Relaxed structures from a DFT study of gaseous SiPhCl3; name: trichloro(phenyl)silane

They can include metastable forms and fragments. An ion may have rearranged or come apart. Learned potentials proposed many of the starting structures.

The neutral form of SiPhCl3 (6 C, 3 Cl, 5 H and 1 Si atoms, singlet), relaxed in ωB97X-D3(BJ):
15
pbc="F F F"
Si -2.261 0.185 0.793
C 0.498 -0.341 1.056
C 1.815 -0.425 0.604
C 2.111 -0.156 -0.735
C 1.091 0.198 -1.62
C -0.227 0.282 -1.168
C -0.535 0.014 0.175
H 0.273 -0.56 2.104
H 2.613 -0.705 1.297
H 3.143 -0.225 -1.09
H 1.321 0.406 -2.668
H -1.022 0.554 -1.868
Cl -2.6 2.056 1.519
Cl -2.62 -1.132 2.301
Cl -3.6 -0.15 -0.7

The cation of SiPhCl3 (6 C, 3 Cl, 5 H and 1 Si atoms, charge +1, doublet), relaxed in ωB97X-D3(BJ):
15
pbc="F F F"
Si -1.108 2.222 -0.138
C -0.182 -0.293 -1.205
C 0.462 -1.559 -1.088
C 1.012 -2.012 0.158
C 0.92 -1.206 1.264
C 0.277 0.058 1.143
C -0.283 0.527 -0.106
H -0.589 0.01 -2.173
H 0.538 -2.206 -1.969
H 1.497 -2.991 0.206
H 1.328 -1.515 2.23
H 0.204 0.7 2.029
Cl -1.801 2.575 -1.986
Cl 0.308 3.54 0.408
Cl -2.583 2.149 1.226

The anion of SiPhCl3 (6 C, 3 Cl, 5 H and 1 Si atoms, charge -1, doublet), relaxed in ωB97X-D3(BJ):
15
pbc="F F F"
Si -2.399 -0.613 0.53
C 0.367 -0.049 1.073
C 1.698 0.236 0.761
C 2.088 0.389 -0.573
C 1.134 0.26 -1.585
C -0.199 -0.014 -1.262
C -0.607 -0.176 0.069
H 0.073 -0.181 2.119
H 2.436 0.337 1.564
H 3.132 0.609 -0.822
H 1.427 0.38 -2.634
H -0.943 -0.093 -2.06
Cl -2.87 0.769 2.065
Cl -1.901 -2.347 1.907
Cl -3.435 0.493 -1.153
